Relaxed surfaces of LiCsK2SiGe3 (Pnma)

Miller indices refer to the conventional cell with roughly a = 7.9 Å, b = 9.9 Å, c = 12.7 Å. A slab's termination, or an adsorbate's site, needn't be the most stable one. Unless it was free, the lattice is the bulk crystal's, which may come from another functional.

A (001) slab (4 Cs, 12 Ge, 8 K, 4 Li and 4 Si atoms), relaxed in r2SCAN:
32
Lattice="7.9135 0 0 0 9.9065 0 0 0 27.5195" pbc="T T F"
K 1.453 0.477 8.39
K 1.453 4.476 8.39
Cs 6.587 7.43 9.08
Si 4.041 2.477 9.385
Ge 2.788 7.43 9.42
Ge 6.165 1.221 9.636
Ge 6.165 3.732 9.636
Li 3.988 0.046 10.653
Li 3.988 4.907 10.653
Ge 1.699 6.177 11.385
Ge 1.699 8.683 11.385
Ge 5.13 2.477 11.672
Si 3.84 7.43 11.695
Cs 1.106 2.477 11.985
K 6.605 5.555 12.929
K 6.605 9.305 12.929
K 2.648 5.555 14.591
K 2.648 9.305 14.591
Cs 5.063 2.477 15.534
Ge 1.173 2.477 15.848
Si 7.797 7.43 15.825
Ge 5.656 6.177 16.135
Ge 5.656 8.683 16.135
Li 0.031 0.046 16.866
Li 0.031 4.907 16.866
Ge 2.208 1.221 17.883
Ge 2.208 3.732 17.883
Si 0.084 2.477 18.134
Ge 6.745 7.43 18.1
Cs 2.63 7.43 18.439
K 5.41 0.477 19.13
K 5.41 4.476 19.13

A (101) slab (8 Cs, 24 Ge, 16 K, 8 Li and 8 Si atoms), relaxed in r2SCAN with the first 22 atoms held:
64
Lattice="9.9065 0 0 0 15.0036 0 0 0 29.8265" pbc="T T F"
K 5.554 7.405 12.701
K 9.306 7.405 12.701
Ge 1.226 1.499 13.201
Ge 3.727 1.499 13.201
Ge 2.477 3.752 13.237
Cs 7.43 0.665 13.36
Ge 1.226 10.298 14.006
Ge 3.727 10.298 14.006
Cs 7.43 10.525 14.824
K 0.6 13.533 14.913
K 4.353 13.533 14.913
K 5.554 3.952 15.215
K 9.306 3.952 15.215
Cs 2.477 6.96 15.304
Ge 6.179 7.187 16.122
Ge 8.681 7.187 16.122
Cs 2.477 1.817 16.768
Ge 6.179 0.983 16.927
Ge 8.681 0.983 16.927
Ge 7.43 13.734 16.891
K 0.6 10.081 17.427
K 4.353 10.081 17.427
K 4.785 2.4 8.539
K 6.181 8.132 8.694
Cs 2.513 11.438 8.697
Ge 8.645 11.559 9.326
K 9.903 8.46 9.369
Ge 6.163 11.511 9.362
Ge 7.634 2.967 10.113
Ge 6.137 5.068 10.094
Ge 8.64 5.308 10.063
Cs 2.503 5.756 10.122
K 9.643 -0.001 10.275
Si 7.461 10.072 11.014
K 4.365 14.175 11.037
Si 2.501 2.235 11.16
Ge 7.402 12.493 11.418
Li 0.032 3.391 11.599
Li 4.94 10.783 11.674
Li 4.959 3.399 11.824
Li 9.848 11.185 11.771
Ge 2.455 9.255 11.961
Si 7.452 4.458 12.133
Si 2.473 11.737 12.38
Si 7.429 5.743 17.735
Si 2.48 13.049 17.802
Ge 7.43 8.252 18.081
Li 0.021 6.46 18.381
Li 4.932 6.462 18.381
Li 4.962 14.14 18.445
Li 9.9 14.139 18.444
Ge 2.476 4.956 18.681
Si 7.431 0.23 18.934
Si 2.476 7.396 18.909
K 0.058 2.628 19.814
K 4.902 2.635 19.809
Ge 2.479 14.625 19.756
Ge 1.24 12.372 19.917
Ge 3.717 12.372 19.919
Cs 7.431 11.813 20.271
Ge 1.24 6.088 20.698
Ge 3.713 6.088 20.698
Cs 7.43 6.585 21.347
K 2.478 9.441 21.357

A (010) slab (8 Cs, 24 Ge, 16 K, 8 Li and 8 Si atoms), relaxed in r2SCAN:
64
Lattice="7.9135 0 0 0 12.7469 0 0 0 36.193" pbc="T T F"
Li 7.449 12.371 8.303
K 2.768 2.849 8.998
K 6.854 4.119 9.208
Ge 5.55 0.883 9.257
Ge 2.032 6.053 9.365
Si 7.843 1.108 10.382
Cs 2.832 11.213 10.356
Cs 6.855 7.88 10.568
Ge 6.626 11.642 10.592
Si 3.965 5.387 10.78
Ge 2.93 7.632 11.107
Ge 5.745 1.006 11.728
Ge 1.7 5.49 11.879
K 2.628 2.358 12.549
K 6.607 4.118 12.78
Li 7.876 12.681 12.959
Li 3.904 6.322 13.3
K 5.103 10.189 13.569
K 1.281 8.66 13.933
Ge 2.206 11.953 14.132
Ge 6.153 7.112 14.573
Si 0.083 11.547 15.407
Ge 1.089 1.099 15.475
Cs 5.104 1.309 15.498
Cs 1.128 4.941 15.73
Ge 5.007 5.134 15.785
Si 4.032 7.444 15.829
Ge 2.239 11.839 16.634
Ge 6.171 7.029 17.076
K 5.309 10.299 17.347
K 1.252 8.699 17.665
Li 0.037 12.708 17.9
Li 3.919 6.335 18.293
K 2.705 2.326 18.528
K 6.562 3.925 18.846
Ge 5.7 0.655 19.117
Ge 1.717 5.466 19.559
Si 7.838 1.07 20.364
Ge 6.863 11.507 20.408
Cs 2.828 11.314 20.463
Ge 2.867 7.472 20.718
Cs 6.766 7.683 20.695
Si 3.874 5.173 20.786
Ge 5.717 0.739 21.62
Ge 1.751 5.579 22.061
K 2.676 2.286 22.26
K 6.768 3.815 22.624
Li 0.053 12.695 22.893
Li 3.994 6.308 23.234
K 5.264 10.492 23.413
K 1.328 8.731 23.644
Ge 2.257 11.863 24.314
Ge 6.126 7.379 24.465
Ge 1.026 1.258 25.086
Si 7.906 11.76 25.413
Cs 5.016 1.506 25.625
Ge 5.245 5.268 25.601
Cs 1.125 4.84 25.837
Si 4.027 7.481 25.811
Ge 1.925 12.427 26.828
Ge 6.32 7.257 26.936
K 5.016 10.493 26.985
K 1.189 9.222 27.195
Li 4.422 5.997 27.89

A (011) slab (8 Cs, 24 Ge, 16 K, 8 Li and 8 Si atoms), relaxed in r2SCAN:
64
Lattice="7.9135 0 0 0 16.1438 0 0 0 32.024" pbc="T T F"
Li 3.481 14.82 7.917
Cs 6.864 0.68 9.125
Cs 4.936 8.674 9.207
Ge 2.718 0.577 9.431
Ge 1.939 6.535 9.372
Ge 1.618 14.334 9.449
Ge 1.026 8.859 9.7
K 7.242 11.993 10.03
K 4.975 4.871 10.337
Si 3.922 14.71 10.455
K 1.331 3.579 10.948
Si 0.008 6.871 10.872
K 2.761 11.516 11.264
Ge 1.869 15.594 11.572
Ge 2.257 7.696 11.674
Li 3.973 1.038 11.925
Li 0.063 9.151 12.263
Ge 6.219 2.387 12.381
Ge 5.736 10.624 12.7
K 6.554 14.786 12.787
Si 4.07 3.392 13.23
K 5.284 7.003 13.232
Si 7.866 11.646 13.503
K 1.312 5.555 14.039
K 2.711 13.746 14.295
Ge 6.215 3.858 14.407
Ge 5.102 1.526 14.546
Ge 5.719 12.117 14.719
Cs 1.162 1.385 14.772
Cs 2.844 9.586 14.94
Ge 6.856 9.81 14.874
Li 3.989 3.986 15.883
Li 0.032 12.258 16.141
Ge 2.899 6.435 17.15
Cs 6.801 6.658 17.084
Ge 1.762 4.127 17.305
Cs 5.119 14.859 17.252
Ge 1.145 14.719 17.478
Ge 2.259 12.386 17.617
K 6.668 2.498 17.729
K 5.268 10.69 17.985
Si 3.909 4.599 18.521
K 1.327 9.241 18.792
Si 0.114 12.852 18.794
K 2.597 1.459 19.237
Ge 1.779 5.621 19.324
Ge 2.263 13.857 19.643
Li 4.02 7.094 19.761
Li 0.016 15.207 20.099
Ge 6.214 8.548 20.35
Ge 5.825 0.65 20.452
K 6.718 4.729 20.76
K 5.288 12.665 21.076
Si 3.965 9.373 21.152
Si 7.879 1.534 21.569
K 1.018 11.374 21.687
K 3.285 4.251 21.994
Ge 4.982 7.385 22.324
Ge 5.575 1.91 22.575
Ge 6.674 15.667 22.593
Ge 5.896 9.709 22.652
Cs 0.98 7.57 22.817
Cs 2.907 15.564 22.899
Li 7.438 1.424 24.107
